Relaxed structures: R-3m GeSb2Te4(0001) on I4/mcm KInTe2(100)

4 cells of GeSb2Te4(0001) on 1 of KInTe2(100), with [10-10] along [001]; the film is strained by +1.2% and −0.6% in the plane and −0.3% along its normal. The learned potential PET-MAD placed the film on the substrate, for up to three pairs of terminations. DFT then relaxed up to 6 Å on each side of the interface, with the rest of the substrate held and the rest of the film rigid, and the same atoms of each slab alone.

The interface (8 Ge, 12 In, 12 K, 16 Sb and 56 Te atoms), relaxed in r2SCAN+rVV10:
104
Lattice="7.3357 0 0 0 8.6211 0 0 0 67.2" pbc="T T F"
Te 7.334 1.601 7.673
Te 3.667 7.028 7.678
In 1.832 0.004 9.111
In 5.503 0.004 9.111
K 1.837 4.316 9.39
K 5.497 4.314 9.391
Te 3.667 1.516 10.653
Te 7.334 7.109 10.653
Te -0.001 2.77 12.044
Te 3.67 5.85 12.044
K 1.834 0 13.546
K 5.502 0 13.546
In 1.834 4.311 13.546
In 5.502 4.311 13.546
Te 3.668 2.788 15.069
Te 0 5.833 15.069
Te 0 1.523 16.334
Te 3.668 7.098 16.334
In 1.834 0 17.857
In 5.502 0 17.857
K 1.834 4.311 17.857
K 5.502 4.311 17.857
Te 3.668 1.523 19.379
Te 0 7.098 19.379
Te 0 2.788 20.645
Te 3.668 5.833 20.645
K 1.834 0 22.167
K 5.502 0 22.167
In 1.834 4.311 22.167
In 5.502 4.311 22.167
Te 3.668 2.788 23.69
Te 0 5.833 23.69
Te 0 1.523 24.955
Te 3.668 7.098 24.955
In 1.834 0 26.478
In 5.502 0 26.478
K 1.834 4.311 26.478
K 5.502 4.311 26.478
Te 3.668 1.525 27.991
Te 0.001 7.095 27.99
Te 0.017 2.736 29.264
Te 3.686 5.883 29.266
K 5.51 0.005 30.754
In 1.845 4.321 30.755
In 5.513 4.296 30.757
K 1.833 8.612 30.755
Te 3.666 2.774 32.227
Te 0 5.841 32.229
Te 5.143 1.033 35.118
Te 1.388 3.239 35.126
Te 5.056 5.404 35.129
Te 1.474 7.608 35.116
Sb 2.627 1.099 36.808
Sb 6.337 3.249 36.845
Sb 2.667 5.397 36.844
Sb 6.298 7.546 36.811
Te 0.176 1.091 38.803
Te 3.824 3.272 38.839
Te 0.157 5.37 38.841
Te 3.844 7.551 38.803
Ge 5.03 1.091 40.506
Ge 1.363 3.246 40.506
Ge 5.03 5.401 40.506
Ge 1.363 7.556 40.506
Te 2.586 1.088 42.191
Te 6.253 3.244 42.191
Te 2.586 5.399 42.191
Te 6.253 7.554 42.191
Sb 0.129 1.09 44.195
Sb 3.796 3.245 44.195
Sb 0.129 5.401 44.195
Sb 3.796 7.556 44.195
Te 5.015 1.088 45.889
Te 1.348 3.243 45.889
Te 5.015 5.399 45.889
Te 1.348 7.554 45.889
Te 2.61 1.087 48.836
Te 6.278 3.242 48.836
Te 2.61 5.397 48.836
Te 6.278 7.552 48.836
Sb 0.154 1.093 50.53
Sb 3.822 3.248 50.53
Sb 0.154 5.403 50.53
Sb 3.822 7.559 50.53
Te 5.038 1.087 52.534
Te 1.371 3.243 52.534
Te 5.038 5.398 52.534
Te 1.371 7.553 52.534
Ge 2.585 1.091 54.219
Ge 6.253 3.246 54.219
Ge 2.585 5.401 54.219
Ge 6.253 7.556 54.219
Te 0.123 1.089 55.87
Te 3.791 3.245 55.87
Te 0.123 5.4 55.87
Te 3.791 7.555 55.87
Sb 4.998 1.092 57.874
Sb 1.33 3.248 57.874
Sb 4.998 5.403 57.874
Sb 1.33 7.558 57.874
Te 2.538 1.086 59.565
Te 6.206 3.242 59.565
Te 2.538 5.397 59.565
Te 6.206 7.552 59.565

The strained slab of R-3m GeSb2Te4(0001) alone (8 Ge, 16 Sb and 32 Te atoms), relaxed in r2SCAN+rVV10:
56
Lattice="7.3357 0 0 0 8.6211 0 0 0 38.4" pbc="T T F"
Te 5.109 1.087 6.979
Te 1.44 3.243 6.978
Te 5.109 5.397 6.98
Te 1.441 7.553 6.978
Sb 2.653 1.089 8.673
Sb 6.321 3.244 8.674
Sb 2.653 5.399 8.673
Sb 6.322 7.554 8.674
Te 0.18 1.087 10.664
Te 3.848 3.243 10.663
Te 0.18 5.397 10.664
Te 3.847 7.553 10.663
Ge 5.044 1.089 12.347
Ge 1.377 3.244 12.347
Ge 5.044 5.4 12.347
Ge 1.377 7.555 12.347
Te 2.6 1.087 14.031
Te 6.267 3.242 14.031
Te 2.6 5.398 14.031
Te 6.267 7.553 14.031
Sb 0.143 1.089 16.035
Sb 3.81 3.244 16.035
Sb 0.143 5.399 16.035
Sb 3.81 7.555 16.035
Te 5.029 1.087 17.73
Te 1.361 3.242 17.73
Te 5.029 5.397 17.73
Te 1.361 7.553 17.73
Te 2.624 1.085 20.677
Te 6.292 3.24 20.677
Te 2.624 5.396 20.677
Te 6.292 7.551 20.677
Sb 0.168 1.091 22.371
Sb 3.836 3.247 22.371
Sb 0.168 5.402 22.371
Sb 3.836 7.557 22.371
Te 5.052 1.086 24.375
Te 1.384 3.241 24.375
Te 5.052 5.396 24.375
Te 1.384 7.552 24.375
Ge 2.599 1.089 26.059
Ge 6.267 3.244 26.059
Ge 2.599 5.4 26.059
Ge 6.267 7.555 26.059
Te 0.137 1.088 27.71
Te 3.805 3.243 27.71
Te 0.137 5.398 27.71
Te 3.805 7.554 27.71
Sb 5.012 1.091 29.714
Sb 1.344 3.246 29.714
Sb 5.012 5.402 29.714
Sb 1.344 7.557 29.714
Te 2.552 1.085 31.405
Te 6.22 3.24 31.405
Te 2.552 5.395 31.405
Te 6.22 7.551 31.405
